Relaxed structures from a DFT study of the aqueous cleavage of the Ga-O bond of Ga(OH)2(H2O)-OGa(OH)2(H2O) (a cluster model of Ga2O3) by HF2⁻; 3 further explicit waters

They can include metastable forms and fragments. Learned potentials proposed many of the starting structures.

The reactants' complex (2 F, 2 Ga, 15 H and 10 O atoms, charge -1, singlet), relaxed in B3LYP-D4 in a continuum of water:
29
pbc="F F F"
O 0.959 1.136 2.702
Ga 0.267 1.365 1.007
O 0.514 2.981 0.107
O -1.536 0.973 0.954
O 1.327 0.084 0.054
Ga 1.38 -1.727 0.617
O 1.474 -1.692 2.443
O -0.356 -2.39 0.068
O 2.523 -2.768 -0.355
F 1.188 0.311 -2.489
F -2.31 1.058 -1.634
O -0.99 -1.213 -2.153
O -0.304 2.254 -2.242
O -2.114 -1.471 1.751
H 0.368 1.475 3.391
H 1.441 3.265 0.104
H -1.883 1.018 0.032
H -1.92 -0.511 1.517
H 1.301 -0.773 2.739
H -0.642 -1.961 -0.817
H 3.449 -2.585 -0.137
H -1.226 1.769 -1.999
H 1.31 0.186 -0.949
H -0.143 -0.757 -2.382
H -1.591 -0.454 -1.945
H 0.029 2.656 -1.363
H 0.354 1.473 -2.426
H -1.807 -1.582 2.664
H -1.063 -2.119 0.745

The products' complex (2 F, 2 Ga, 15 H and 10 O atoms, charge -1, singlet), relaxed in B3LYP-D4 in a continuum of water:
29
pbc="F F F"
O 1.103 -1.15 -2.512
Ga 1.496 -1.617 -0.763
O 2.95 -2.703 -0.447
O 1.946 0.073 0.101
O 0.023 -2.399 0.014
Ga -2.287 0.156 -1.322
O -2.34 0.773 0.426
O -0.87 0.743 -2.317
O 0.897 2.204 -0.93
F -2.299 -1.689 -1.3
F -3.861 0.606 -2.135
O -0.519 2.57 1.416
O 1.065 0.461 2.552
O -1.063 -1.05 2.094
H 1.871 -0.783 -2.975
H 3.784 -2.251 -0.639
H 1.7 0.161 1.072
H 1.571 0.912 -0.349
H -3.25 0.932 0.72
H -0.2 0.026 -2.457
H 0.417 2.49 -0.116
H 0.193 1.759 -1.48
H 0.058 1.995 1.956
H -1.22 1.956 1.082
H -0.779 -2.253 -0.528
H 0.268 -0.147 2.524
H 1.564 0.237 3.352
H -1.585 -0.401 1.565
H -0.633 -1.61 1.395

An intermediate (2 F, 2 Ga, 15 H and 10 O atoms, charge -1, singlet), relaxed in B3LYP-D4 in a continuum of water:
29
pbc="F F F"
O -0.978 2.421 1.922
Ga -1.055 1.03 0.754
O -2.745 0.399 0.431
O -0.257 1.547 -0.947
O 0.076 -0.416 1.24
Ga 0.397 -2.036 0.323
O 1.235 -1.583 -1.273
O -1.199 -2.944 0.187
O -2.837 -1.516 -1.482
F 1.575 -2.963 1.369
F 2.28 0.57 1.824
O 2.284 0.923 -0.797
O -0.712 -0.302 -2.71
O 1.703 3.003 2.515
H -0.052 2.684 2.122
H -3.42 1.084 0.544
H -0.517 0.891 -1.686
H 0.753 1.438 -0.893
H 1.726 -2.322 -1.662
H -1.058 -3.875 -0.044
H -2.291 -2.152 -0.957
H -2.942 -0.77 -0.841
H 0.983 -0.027 1.542
H 2.063 -0.002 -1.065
H 2.401 0.846 0.185
H -1.527 -0.756 -2.372
H 0.026 -0.845 -2.335
H 2.097 3.589 1.852
H 1.99 2.084 2.254

An intermediate (2 F, 2 Ga, 15 H and 10 O atoms, charge -1, singlet), relaxed in B3LYP-D4 in a continuum of water:
29
pbc="F F F"
O -0.366 -1.219 -1.684
Ga 0.318 -1.604 -0.003
O -0.9 -2.531 1.037
O 2.018 -2.331 -0.112
O 0.641 0.112 0.788
Ga 0.664 1.832 -0.088
O -0.817 2.442 -1.049
O 1.321 0.862 -1.819
O -2.596 0.433 -0.967
F 2.289 2.689 -0.07
F 0.071 2.676 1.516
O -2.786 -0.615 1.603
O -0.805 0.664 3.049
O 3.567 -0.526 -1.356
H -1.229 -0.766 -1.58
H -0.488 -2.904 1.831
H 2.209 0.424 -1.684
H 2.02 -3.218 -0.503
H -0.619 2.443 -1.998
H 0.686 0.107 -1.984
H -3.383 0.663 -1.481
H -2.002 1.236 -0.996
H 0.219 0.189 1.682
H -2.169 -1.375 1.462
H -2.806 -0.18 0.72
H -1.608 0.308 2.594
H -0.653 1.549 2.652
H 3.075 -1.248 -0.875
H 4.13 -0.11 -0.686
